Relaxed surfaces of UMgHf22O24N16 (P1)

Miller indices refer to the conventional cell with roughly a = 10.5 Å, b = 8.1 Å, c = 10.5 Å, alpha = 90.0°, beta = 90.0°, gamma = 90.0°. A slab's termination, or an adsorbate's site, needn't be the most stable one. Unless it was free, the lattice is the bulk crystal's, which may come from another functional.

A (001) slab (22 Hf, 1 Mg, 16 N, 24 O and 1 U atoms), relaxed in r2SCAN with the first 28 atoms held:
64
Lattice="8.0656 0 0 0.0155 10.54 0 0 0 25.0569" pbc="T T F"
N 4.03 1.786 10.445
N 0.016 8.683 10.439
N 4.051 8.699 10.421
N 8.064 1.793 10.454
Hf 6.008 5.218 10.55
Mg 2.06 5.233 10.669
Hf 6.035 2.032 11.017
Hf 2.025 2.1 11.031
Hf 2.073 8.53 11.077
Hf 6.025 8.563 11.061
O 2.067 6.749 12.041
O 6.008 6.726 12.047
O 2.05 3.834 12.113
O 6.012 3.862 12.094
O 2.015 1.402 13.016
O 6.043 1.419 13.007
O 2.024 9.167 12.998
O 6.06 9.159 12.991
Hf 2.023 3.241 14.029
Hf 2.029 7.291 14.007
Hf 6.047 7.304 14.04
Hf 6.041 3.228 14.061
Hf 2.015 0.027 14.573
Hf 6.04 0.023 14.572
N 4.034 3.465 14.646
N 8.063 3.461 14.632
N 4.038 7.076 14.624
N 8.07 7.079 14.606
O 4.07 9.003 7.741
O 0.01 1.483 7.789
O 4.028 1.55 7.757
O 8.066 8.99 7.798
U 0.035 7.253 8.805
Hf 0.032 3.085 8.891
Hf 3.998 3.135 8.899
Hf 4.039 7.423 8.864
Hf 4.019 0.024 9.024
Hf 0.018 0.022 9.143
N 1.97 7.17 9.231
N 6.12 7.14 9.276
N 2.007 3.447 9.361
N 6.061 3.445 9.386
O 4.104 5.344 9.763
O 2.042 10.511 9.815
O 8.01 5.338 9.899
O 6.057 10.527 9.873
O 4.031 0.01 15.179
O 8.056 0.01 15.177
O 2.02 5.284 15.223
O 6.05 5.284 15.223
N 2.016 1.811 15.747
N 6.044 1.819 15.731
N 2.025 8.73 15.692
N 6.054 8.729 15.688
Hf 4.031 5.281 16.026
Hf 8.072 5.28 16.014
Hf 0.004 2.19 16.204
Hf 4.024 2.191 16.215
Hf 0.014 8.372 16.164
Hf 4.032 8.372 16.178
O 4.03 3.767 17.331
O 8.068 3.767 17.319
O 4.033 6.809 17.313
O 8.074 6.809 17.3

A (02-1) slab (66 Hf, 3 Mg, 48 N, 72 O and 3 U atoms), relaxed in r2SCAN with the first 64 atoms held:
192
Lattice="10.54 0 0 0.0283 22.5368 0 0 0 25.3105" pbc="T T F"
N 8.74 1.211 11.477
N 1.81 1.254 11.499
N 1.865 6.873 11.496
N 8.755 6.861 11.483
N 1.823 12.531 11.496
N 8.749 12.491 11.486
N 8.777 18.139 11.486
N 1.864 18.157 11.505
O 5.295 7.367 11.617
O 5.265 1.78 11.699
O 5.278 13.046 11.694
O 5.219 18.736 11.762
Hf 10.518 2.293 11.898
Hf 10.497 7.948 11.92
Hf 10.536 13.565 11.891
Hf 10.543 19.239 11.895
Hf 7.273 19.686 12.03
Hf 3.254 2.82 12.103
Hf 7.305 2.8 12.096
U 3.335 8.358 12.092
Hf 7.271 8.366 12.099
Hf 7.331 14.044 12.07
Hf 3.255 14.063 12.077
Hf 3.297 19.711 12.083
O 9.14 20.661 12.449
O 9.143 3.748 12.452
O 1.379 3.766 12.457
O 1.403 9.425 12.464
O 9.126 9.382 12.455
O 1.4 15.039 12.462
O 9.141 15.027 12.452
O 1.443 20.676 12.476
O 6.697 15.892 12.745
O 3.796 4.643 12.842
O 6.711 4.58 12.804
O 3.873 10.309 12.819
O 6.672 10.253 12.782
O 3.833 15.938 12.754
O 3.885 21.537 12.796
O 6.694 21.528 12.78
Hf 1.996 16.855 13.12
Hf 2.015 5.542 13.19
Hf 8.445 5.598 13.17
Hf 8.5 11.22 13.162
Hf 2.021 11.284 13.189
Hf 8.528 16.888 13.154
Hf 2.053 22.525 13.165
Hf 8.523 22.493 13.151
Hf 5.272 0.461 13.347
Mg 5.312 5.926 13.328
Hf 5.341 17.336 13.291
Hf 5.3 11.756 13.365
O 10.533 0.986 13.555
O 0.038 6.659 13.566
O 10.554 12.257 13.55
O 0.041 17.888 13.558
N 7.093 7.147 13.75
N 7.106 18.393 13.733
N 3.466 1.527 13.759
N 7.077 1.505 13.753
N 3.383 7.268 13.751
N 3.477 12.812 13.765
N 7.096 12.788 13.754
N 3.438 18.464 13.834
N 1.833 2.793 7.765
N 8.725 2.775 7.76
N 1.849 8.426 7.767
N 8.752 8.428 7.757
N 8.746 14.042 7.756
N 1.841 14.07 7.77
N 1.911 19.726 7.765
N 8.734 19.693 7.76
O 5.288 20.645 7.757
O 5.274 3.418 8.03
O 5.259 9.056 8.03
O 5.282 14.674 8.018
Hf 10.533 3.696 8.231
Hf 10.547 14.975 8.236
U 3.319 21.085 8.225
Hf 10.546 9.349 8.256
Hf 10.46 20.605 8.275
Hf 3.266 4.132 8.4
Hf 7.302 4.127 8.391
Hf 3.266 9.801 8.383
Hf 7.309 9.771 8.407
Hf 3.288 15.421 8.412
Hf 7.292 15.406 8.4
Hf 7.254 21.016 8.437
O 1.435 22.178 8.578
O 1.396 5.228 8.697
O 9.14 5.221 8.69
O 9.153 10.845 8.739
O 1.43 10.879 8.666
O 1.398 16.528 8.678
O 9.167 16.495 8.68
O 9.168 22.107 8.765
O 3.846 6.136 8.893
O 6.703 6.112 8.896
O 3.868 11.746 8.935
O 6.701 11.742 8.919
O 3.861 0.451 9.021
O 6.681 0.493 8.978
O 3.834 17.348 9.009
O 6.732 17.305 8.981
Hf 2.005 7.04 9.294
Hf 8.545 7.053 9.346
Hf 2.031 12.712 9.341
Hf 8.535 12.692 9.335
Hf 8.512 1.406 9.363
Hf 1.994 1.462 9.388
Hf 2.092 18.27 9.413
Hf 8.469 18.28 9.358
Hf 5.322 7.518 9.493
Hf 5.289 13.186 9.528
Hf 5.306 1.947 9.57
Mg 5.304 18.556 9.671
O 0.014 2.441 9.795
O 0.032 8.069 9.809
O 10.554 13.718 9.805
O 0.055 19.391 9.82
N 3.459 19.972 9.931
N 3.457 2.992 10.003
N 7.09 3.007 10.005
N 7.099 8.607 9.981
N 3.447 8.662 10.031
N 7.096 14.245 9.997
N 3.481 14.262 10.004
N 7.041 19.865 9.981
N 1.839 5.389 15.237
N 8.741 5.38 15.216
N 1.837 11.019 15.239
N 8.745 10.972 15.212
N 1.849 16.619 15.223
N 8.758 16.645 15.209
N 1.829 22.292 15.232
N 8.752 22.274 15.218
O 5.266 0.298 15.431
O 5.215 5.976 15.439
O 5.276 11.576 15.441
O 5.302 17.157 15.365
Hf 10.523 0.833 15.72
Hf 10.534 6.487 15.724
Hf 10.532 12.061 15.725
Hf 10.502 17.733 15.737
Hf 7.238 6.959 15.842
Hf 3.241 1.339 15.913
Hf 7.293 1.337 15.898
Hf 3.28 12.633 15.946
Hf 7.316 12.589 15.924
U 3.353 18.159 15.911
Hf 7.264 18.164 15.939
Hf 3.282 6.948 15.958
O 1.402 2.263 16.306
O 9.119 2.256 16.311
O 1.423 7.893 16.334
O 9.112 7.878 16.306
O 1.396 13.525 16.263
O 9.159 13.462 16.348
O 1.398 19.2 16.299
O 9.132 19.155 16.319
O 6.666 3.154 16.489
O 6.669 8.783 16.511
O 6.731 14.38 16.484
O 6.674 20.056 16.538
O 3.846 3.149 16.55
O 3.873 8.778 16.574
O 3.884 20.096 16.594
O 3.783 14.445 16.67
Hf 2.006 4.246 16.848
Hf 8.511 4.259 16.819
Hf 8.525 9.846 16.828
Hf 2.033 9.88 16.843
Hf 1.942 15.446 16.84
Hf 8.481 15.501 16.836
Hf 8.528 21.127 16.816
Mg 5.361 15.742 16.909
Hf 2.006 21.176 16.851
Hf 5.269 4.688 16.952
Hf 5.285 10.31 17.005
Hf 5.315 21.609 17.017
O 10.542 4.974 17.207
O 10.548 10.571 17.213
O 10.551 16.23 17.208
O 10.551 21.877 17.218
N 3.274 16.993 17.431
N 3.434 5.584 17.502
N 7.08 5.579 17.453
N 3.462 11.232 17.486
N 7.106 11.197 17.484
N 7.16 16.848 17.45
N 3.465 22.508 17.481
N 7.126 22.505 17.478

A (021) slab (66 Hf, 3 Mg, 48 N, 72 O and 3 U atoms), relaxed in r2SCAN with the first 64 atoms held:
192
Lattice="10.54 0 0 0.0046 22.5457 0 0 0 25.3052" pbc="T T F"
N 3.457 5.873 11.546
N 3.371 11.568 11.475
N 7.078 0.176 11.557
N 3.41 0.296 11.585
N 7.075 5.848 11.553
N 7.082 11.477 11.555
N 3.462 17.13 11.553
N 7.073 17.11 11.562
O 0.026 10.991 11.744
O 10.534 5.317 11.757
O 10.53 16.591 11.762
O 0.017 22.229 11.764
Hf 5.318 21.64 11.935
Hf 5.28 4.82 11.954
Hf 5.269 16.062 11.958
Hf 2.001 4.352 12.138
Mg 5.301 10.287 12.057
Hf 2.021 15.588 12.138
Hf 8.491 15.555 12.149
Hf 1.972 21.168 12.129
Hf 8.504 21.215 12.132
Hf 8.479 4.286 12.161
Hf 2.003 9.909 12.21
Hf 8.433 9.937 12.158
O 6.652 3.313 12.524
O 3.853 3.379 12.514
O 3.853 14.606 12.525
O 6.662 14.589 12.518
O 3.81 20.241 12.469
O 6.673 20.2 12.493
O 6.699 8.935 12.567
O 3.784 9.007 12.553
O 1.383 2.484 12.841
O 9.106 2.446 12.863
O 1.367 8.097 12.852
O 9.131 8.081 12.861
O 9.108 13.723 12.851
O 1.411 13.752 12.862
O 1.377 19.377 12.853
O 9.117 19.361 12.854
Hf 7.293 7.138 13.229
Hf 3.242 7.158 13.221
Hf 7.241 12.718 13.191
Hf 3.265 12.771 13.214
Hf 3.232 18.394 13.219
Hf 7.307 18.375 13.226
U 3.315 1.442 13.278
Hf 7.251 1.453 13.277
Hf 10.477 1.022 13.423
Hf 10.506 6.628 13.42
Hf 10.511 12.295 13.39
Hf 10.512 17.899 13.413
O 5.275 0.387 13.586
O 5.253 6.114 13.615
O 5.187 11.832 13.627
O 5.255 17.381 13.614
N 8.728 5.542 13.83
N 1.798 5.589 13.819
N 1.832 11.229 13.822
N 8.745 11.203 13.82
N 8.726 16.829 13.829
N 1.799 16.866 13.811
N 1.85 22.485 13.826
N 8.74 22.467 13.825
N 3.44 4.287 7.824
N 7.088 4.274 7.833
N 7.09 9.867 7.833
N 3.442 15.557 7.827
N 7.096 15.555 7.83
N 3.336 21.209 7.791
N 7.158 21.192 7.839
N 3.42 10.011 7.927
O 10.528 3.645 8.105
O 0.005 9.277 8.115
O 10.521 14.926 8.085
O 10.54 20.585 8.102
Hf 5.261 3.348 8.3
Hf 5.35 8.928 8.349
Hf 5.288 14.686 8.298
Mg 5.256 20.173 8.337
Hf 2.029 19.86 8.444
Hf 2.015 2.907 8.479
Hf 8.51 2.889 8.482
Hf 1.936 8.512 8.487
Hf 8.524 8.549 8.512
Hf 8.507 14.213 8.491
Hf 1.978 14.255 8.454
Hf 8.506 19.862 8.464
O 3.798 7.455 8.554
O 3.858 1.846 8.731
O 3.864 13.142 8.722
O 6.662 1.84 8.755
O 6.644 13.096 8.782
O 3.816 18.751 8.764
O 6.71 18.757 8.801
O 6.666 7.473 8.878
O 1.408 0.971 8.994
O 9.108 0.956 9
O 9.117 6.566 8.96
O 1.378 12.237 9
O 9.103 12.203 9.017
O 1.39 17.819 9.003
O 9.134 17.823 9.007
O 1.387 6.627 9.067
Hf 3.299 22.497 9.3
Hf 3.255 5.64 9.375
Hf 7.298 5.604 9.406
Hf 3.246 16.983 9.386
Hf 7.284 16.982 9.399
Hf 7.228 22.51 9.373
U 3.334 11.267 9.479
Hf 7.251 11.285 9.47
Hf 10.52 5.121 9.589
Hf 10.495 10.822 9.617
Hf 10.526 16.433 9.596
Hf 10.539 22.073 9.565
O 5.255 4.633 9.865
O 5.299 10.14 9.908
O 5.267 15.896 9.884
O 5.223 21.641 9.885
N 1.812 4.101 10.063
N 8.721 4.064 10.085
N 1.849 9.69 10.091
N 8.736 9.701 10.095
N 1.799 15.318 10.091
N 8.722 15.313 10.102
N 1.832 20.998 10.089
N 8.743 20.988 10.092
N 3.419 1.747 15.278
N 7.027 1.663 15.32
N 7.068 7.341 15.302
N 3.446 7.361 15.295
N 7.066 12.955 15.293
N 3.453 18.573 15.317
N 7.072 18.596 15.311
N 3.403 13.038 15.373
O 0.009 1.173 15.497
O 10.521 6.8 15.501
O 0.012 12.427 15.505
O 0.004 18.046 15.518
Hf 5.258 11.861 15.713
Mg 5.29 0.418 15.815
Hf 5.256 6.248 15.76
Hf 5.303 17.571 15.764
Hf 2.007 11.343 15.896
Hf 8.489 11.349 15.928
Hf 1.967 17.114 15.942
Hf 2.016 0.122 16.046
Hf 8.451 0.135 15.988
Hf 1.994 5.742 15.962
Hf 8.502 5.718 15.965
Hf 8.501 17.051 15.97
O 3.832 4.836 16.321
O 6.663 4.823 16.317
O 3.824 10.475 16.337
O 6.656 10.452 16.326
O 3.85 16.014 16.35
O 6.665 16.087 16.399
O 3.796 21.71 16.402
O 6.718 21.67 16.433
O 9.128 15.166 16.512
O 9.119 3.94 16.624
O 1.37 9.608 16.623
O 9.11 9.579 16.624
O 1.37 20.832 16.619
O 9.144 20.817 16.605
O 1.39 3.981 16.698
O 1.374 15.252 16.728
Hf 7.174 2.811 16.905
Hf 7.262 8.445 16.909
Hf 3.248 8.456 16.904
Hf 7.262 14.1 16.861
Hf 3.262 19.788 16.9
Hf 7.285 19.784 16.916
Hf 3.312 2.861 16.959
Hf 10.413 13.688 17.03
Hf 10.506 2.417 17.07
Hf 10.511 8.03 17.068
U 3.213 14.191 17.092
Hf 10.516 19.329 17.086
O 5.249 7.756 17.293
O 5.285 13.349 17.295
O 5.261 19.018 17.278
N 8.698 1.499 17.545
O 5.221 2.386 17.461
N 1.804 7.152 17.54
N 1.821 18.399 17.547
N 1.832 1.505 17.552
N 8.702 7.128 17.55
N 1.858 12.82 17.559
N 8.7 12.766 17.551
N 8.719 18.373 17.554

A (010) slab (44 Hf, 2 Mg, 32 N, 48 O and 2 U atoms), relaxed in r2SCAN with the first 64 atoms held:
128
Lattice="10.5244 0 0 -0.0082 10.54 0 0 0 29.65" pbc="T T F"
O 0.436 1.403 11.815
N 3.135 1.826 11.809
Hf 8.987 2.012 11.796
Hf 1.477 3.258 11.793
N 7.337 3.452 11.801
O 10.041 3.844 11.805
O 2.501 5.181 11.842
Hf 8.478 5.259 11.797
O 10.052 6.653 11.793
N 7.356 7.063 11.802
Hf 1.516 7.234 11.753
Hf 9.017 8.482 11.794
N 3.154 8.739 11.798
O 0.454 9.1 11.795
Hf 1.979 10.504 11.786
O 7.91 10.519 11.803
O 2.653 0.003 13.822
O 5.705 1.365 13.819
N 8.392 1.789 13.815
Hf 3.774 1.959 13.784
Hf 6.752 3.22 13.809
O 4.759 3.797 13.77
O 7.838 5.244 13.815
Hf 3.26 5.304 13.771
O 4.803 6.661 13.778
N 2.114 7.068 13.806
Hf 6.77 7.296 13.809
Hf 3.725 8.49 13.803
N 8.428 8.716 13.819
O 5.714 9.105 13.814
Hf 7.279 10.502 13.813
N 2.015 3.4 13.874
O 0.422 1.371 15.83
N 3.151 1.836 15.839
Hf 8.95 1.988 15.842
N 7.317 3.443 15.833
O 9.992 3.84 15.845
O 2.644 5.265 15.776
Hf 8.445 5.267 15.837
O 10.055 6.639 15.831
N 7.34 7.061 15.831
Hf 9.015 8.466 15.84
N 3.161 8.726 15.832
O 0.459 9.095 15.837
O 7.906 10.52 15.831
U 1.55 3.305 15.865
Hf 1.536 7.241 15.868
Hf 1.989 10.467 15.851
O 2.612 0.008 17.849
O 5.709 1.351 17.849
N 1.974 3.353 17.804
N 2.085 7.063 17.846
N 8.44 8.714 17.848
N 8.397 1.784 17.853
Hf 3.787 1.986 17.897
Hf 6.717 3.227 17.857
O 4.75 3.768 17.895
O 7.831 5.239 17.852
Mg 3.377 5.283 17.889
O 4.82 6.683 17.882
Hf 6.735 7.278 17.857
Hf 3.737 8.416 17.859
O 5.721 9.116 17.851
Hf 7.277 10.492 17.853
O 2.168 5.258 7.435
O 0.396 1.403 7.454
U 1.573 3.27 7.686
O 10.044 6.694 7.653
N 2.988 1.86 7.771
N 7.504 3.452 7.755
O 10.139 3.865 7.824
N 7.412 7.063 7.79
N 3.011 8.719 7.76
O 0.376 9.121 7.774
O 8.089 10.532 7.781
Hf 8.901 1.965 7.876
Hf 8.468 5.319 7.899
Hf 1.541 7.216 7.899
Hf 8.897 8.515 7.882
Hf 1.939 10.418 7.905
O 5.73 1.39 9.738
Hf 6.732 3.255 9.747
N 2.023 3.401 9.708
O 2.57 0.014 9.79
N 8.451 1.796 9.781
Hf 3.753 2.058 9.82
O 4.778 3.807 9.794
O 7.854 5.256 9.801
O 4.783 6.695 9.814
N 2.066 7.031 9.77
Hf 6.706 7.268 9.772
Hf 3.74 8.448 9.754
N 8.445 8.714 9.788
O 5.723 9.13 9.758
Hf 7.268 10.515 9.761
Mg 3.367 5.259 9.938
O 2.572 5.185 19.827
N 3.192 8.701 19.847
O 7.857 10.51 19.844
O 0.461 1.383 19.932
N 3.177 1.823 19.863
Hf 9.004 1.98 19.932
N 7.289 3.422 19.858
O 10.007 3.831 19.928
Hf 8.457 5.244 19.933
O 10.02 6.642 19.899
N 7.312 7.07 19.858
Hf 1.504 7.202 19.869
Hf 9.027 8.496 19.93
O 0.479 9.086 19.897
Hf 2.003 10.505 19.923
Hf 1.478 3.266 19.978
Hf 3.261 5.24 21.707
Hf 3.672 1.98 21.791
Hf 6.798 3.218 21.776
N 2.214 7.028 21.846
Hf 6.817 7.259 21.777
Hf 3.678 8.476 21.757
O 2.851 10.514 21.845
Hf 7.227 10.503 21.764
O 5.656 1.382 21.948
N 8.286 1.769 21.868
N 2.186 3.43 21.887
O 7.628 5.241 21.857
O 4.84 6.655 21.887
N 8.304 8.716 21.859
O 4.822 3.801 22.021
O 5.667 9.078 22.041

A (10-1) slab (44 Hf, 2 Mg, 32 N, 48 O and 2 U atoms), relaxed in r2SCAN with the first 58 atoms held:
128
Lattice="8.0656 0 0 0.0217 14.889 0 0 0 30.3791" pbc="T T F"
Hf 4.037 5.16 11.886
O 4.03 3.062 12.016
O 8.068 3.064 12.025
Hf 2.035 7.834 12.071
Hf 6.053 7.819 12.103
N 0.011 7.26 12.344
N 4.044 7.246 12.355
O 2.03 9.874 12.683
O 6.067 9.873 12.672
Hf 0.038 1.221 13.02
Hf 3.988 1.246 13.013
N 0.02 13.911 13.122
N 4.051 13.913 13.11
N 2.015 0.957 13.533
N 6.041 0.939 13.553
Hf 2.047 13.721 13.747
Hf 6.057 13.683 13.688
O 0.021 5.09 13.957
O 4.047 5.058 13.992
N 2.033 7.669 14.279
N 6.06 7.674 14.275
Hf 0.021 7.137 14.529
Hf 4.041 7.099 14.54
O 2.037 11.824 14.657
O 6.065 11.842 14.662
Hf 6.062 9.749 14.783
Hf 2.036 9.751 14.787
O 8.013 1.838 15.2
O 4.08 2.004 15.16
O 0.014 9.29 15.214
O 4.052 9.294 15.219
Hf 6.008 1.378 15.61
Mg 2.06 1.304 15.705
O 2.072 14.183 15.738
O 6.033 14.216 15.744
U 0.04 3.998 15.81
Hf 4.034 4.088 15.794
N 6.115 3.605 16.073
N 1.979 3.662 16.075
O 4.059 6.137 16.368
O 0.009 6.163 16.378
Hf 2.045 12.409 16.673
Hf 6.063 12.377 16.687
N 2.032 10.188 16.865
N 6.07 10.201 16.859
N 0.019 12.138 17.256
N 4.056 12.131 17.269
Hf 0.025 9.96 17.449
Hf 4.045 9.954 17.442
O 2.067 1.407 17.747
O 6.008 1.386 17.735
N 0.016 3.907 17.981
N 4.051 3.931 17.979
Hf 2.073 3.348 18.324
Hf 6.025 3.383 18.336
O 0.02 8.125 18.399
O 4.043 8.131 18.394
Hf 4.032 6.06 18.481
O 7.885 9.31 7.82
O 4.161 9.312 7.897
O 2.103 6.598 8.195
O 6.023 6.695 8.223
Hf 6.003 8.652 8.336
U 8.079 11.377 8.345
Mg 2.307 8.509 8.371
N 1.96 11.027 8.612
Hf 4.033 11.469 8.56
N 6.115 11.081 8.686
O 0.031 13.341 8.908
O 4.041 13.399 8.907
N 2.024 2.875 9.288
N 6.062 2.903 9.276
Hf 6.053 5.003 9.326
Hf 2.037 5.054 9.306
N 8.071 4.764 9.848
N 4.05 4.754 9.867
Hf 0.023 2.592 9.963
Hf 4.024 2.593 9.957
O 2.077 8.809 10.322
O 6.029 8.813 10.314
N 0.019 11.284 10.553
N 4.038 11.294 10.571
O 0.011 0.696 10.912
O 4.024 0.72 10.919
Hf 2.025 10.773 10.882
Hf 6.067 10.878 10.924
Hf 4.021 13.556 10.927
Hf 0.047 13.528 10.979
O 2.033 13.019 11.401
O 6.066 12.999 11.444
O 2.029 5.639 11.457
O 6.059 5.625 11.458
Hf 0.016 5.167 11.856
Hf 0.017 6.061 18.463
O 2.024 5.58 18.911
O 6.065 5.566 18.911
O 2.04 13.081 18.969
O 6.07 13.077 18.974
Hf 0.025 12.552 19.447
Hf 2.021 0.371 19.477
Hf 6.048 0.359 19.508
O 0.019 10.461 19.517
O 4.047 10.459 19.521
Hf 4.051 12.547 19.457
N 0.024 14.78 19.76
N 4.055 14.774 19.77
O 2.009 2.487 20.129
O 6.067 2.475 20.115
N 0.011 6.397 20.517
N 4.044 6.398 20.526
Hf 0.014 8.576 20.458
Hf 4.045 8.578 20.457
Hf 2.025 6.135 21.055
Hf 6.063 6.137 21.051
N 2.028 8.248 21.129
N 6.062 8.249 21.125
O 0.029 12.71 21.462
O 4.05 12.708 21.472
N 2.018 0.32 21.707
N 6.051 0.314 21.698
Hf 0.03 14.633 21.799
Hf 4.05 14.632 21.804
Hf 2.018 2.495 22.108
Hf 6.055 2.494 22.102
O 2.022 4.5 22.198
O 6.058 4.495 22.186
O 4.039 2.069 22.545
O 8.065 2.065 22.553

A (101) slab (44 Hf, 2 Mg, 32 N, 48 O and 2 U atoms), relaxed in r2SCAN with the first 60 atoms held:
128
Lattice="8.0656 0 0 0.0093 14.9006 0 0 0 30.3838" pbc="T T F"
O 2.045 8.121 11.935
Hf 5.986 5.984 11.961
Mg 2.039 6.078 12.035
O 5.986 8.109 11.956
Hf 0.016 3.394 12.114
Hf 3.966 3.386 12.089
N 1.994 3.905 12.379
N 6.019 3.926 12.397
O 4.006 1.316 12.657
O 8.048 1.321 12.663
Hf 2.008 9.893 12.944
Hf 6.025 9.926 12.959
N 2.005 12.101 13.113
N 6.032 12.097 13.107
N 4.016 10.176 13.533
N 8.048 10.166 13.518
Hf 8.059 12.35 13.645
Hf 4.013 12.361 13.682
O 2.028 6.108 14.045
O 5.99 6.114 14.012
N 4.008 3.48 14.311
N 8.042 3.491 14.313
Hf 2.004 4.116 14.504
Hf 6.013 4.058 14.542
O 4.031 14.187 14.648
O 8.046 14.197 14.621
Hf 3.995 1.4 14.728
Hf 8.059 1.431 14.714
O 1.991 1.807 15.209
O 6.03 1.843 15.229
O 1.999 9.257 15.154
O 6.028 9.261 15.158
Hf 4.009 9.705 15.617
Hf 8.049 9.673 15.605
O 4.019 11.81 15.723
O 8.058 11.775 15.691
Hf 2.002 7.041 15.821
Hf 6.019 7.055 15.852
N 4.013 7.636 16.099
N 8.041 7.623 16.092
O 1.993 5.024 16.403
O 6.022 5.029 16.384
Hf 4.006 13.61 16.695
U 0.012 13.627 16.786
N 4.014 0.895 16.856
N 8.044 0.896 16.88
N 1.951 13.891 17.122
N 6.087 13.889 17.179
Hf 2.036 1.239 17.439
Hf 5.988 1.251 17.404
O 4.003 9.831 17.716
O 8.04 9.84 17.714
N 1.989 7.229 18.042
N 6.026 7.223 18.028
O 1.987 3.046 18.35
Hf 4.001 7.806 18.276
Hf 8.047 7.813 18.27
O 6.023 3.036 18.35
Hf 6.018 5.147 18.478
Hf 1.993 5.15 18.475
O 1.992 1.998 7.86
O 6.028 1.994 7.854
O 4.017 4.436 8.206
Hf 8.041 2.32 8.338
Hf 4.011 2.424 8.317
O 8.04 4.377 8.277
Hf 2.016 14.569 8.581
Hf 6.022 14.565 8.579
N 4.011 0.247 8.663
N 8.042 0.219 8.664
O 2.018 12.656 8.919
O 6.021 12.65 8.92
U 8.053 6.163 9.254
N 4.014 8.219 9.339
Hf 3.985 6.06 9.354
N 8.032 8.231 9.399
N 1.934 6.402 9.671
N 6.06 6.397 9.741
Hf 2.066 8.593 10.017
Hf 5.945 8.607 9.996
O 4.017 2.4 10.285
O 8.032 2.377 10.303
N 2.002 14.746 10.61
N 6.035 14.739 10.61
Hf 4.01 0.34 10.891
Hf 8.042 0.326 10.905
O 2.006 10.472 10.851
O 6.009 10.461 10.861
Hf 2.01 12.531 10.949
Hf 6.026 12.534 10.949
O 4.03 5.527 11.348
O 7.973 5.567 11.446
O 8.051 13.044 11.426
O 4.018 13.056 11.424
O 4.08 12.978 18.801
O 4.008 5.59 18.905
O 8.037 5.587 18.905
O 7.971 13.023 18.974
O 2.022 0.713 19.396
O 5.979 0.685 19.414
Hf 3.953 10.851 19.526
Hf 0.013 10.83 19.569
Hf 5.989 13.468 19.558
Mg 2 13.602 19.721
N 1.983 11.328 19.803
N 6.015 11.284 19.805
O 3.975 8.72 20.068
O 8.062 8.714 20.074
Hf 1.991 2.535 20.417
Hf 6.018 2.564 20.427
N 1.99 4.722 20.508
N 6.02 4.719 20.5
Hf 4 4.994 21.036
Hf 8.042 4.992 21.028
N 4.008 2.869 21.092
N 8.033 2.863 21.08
O 5.978 13.332 21.512
N 3.991 10.836 21.717
N 8.04 10.839 21.726
O 2.008 13.367 21.675
Hf 6.007 11.366 21.838
Hf 1.991 11.501 21.854
O 4.025 6.642 22.138
O 8.012 6.639 22.136
Hf 3.978 8.655 22.053
Hf 8.054 8.651 22.062
O 1.983 8.991 22.537
O 6.015 9.098 22.496
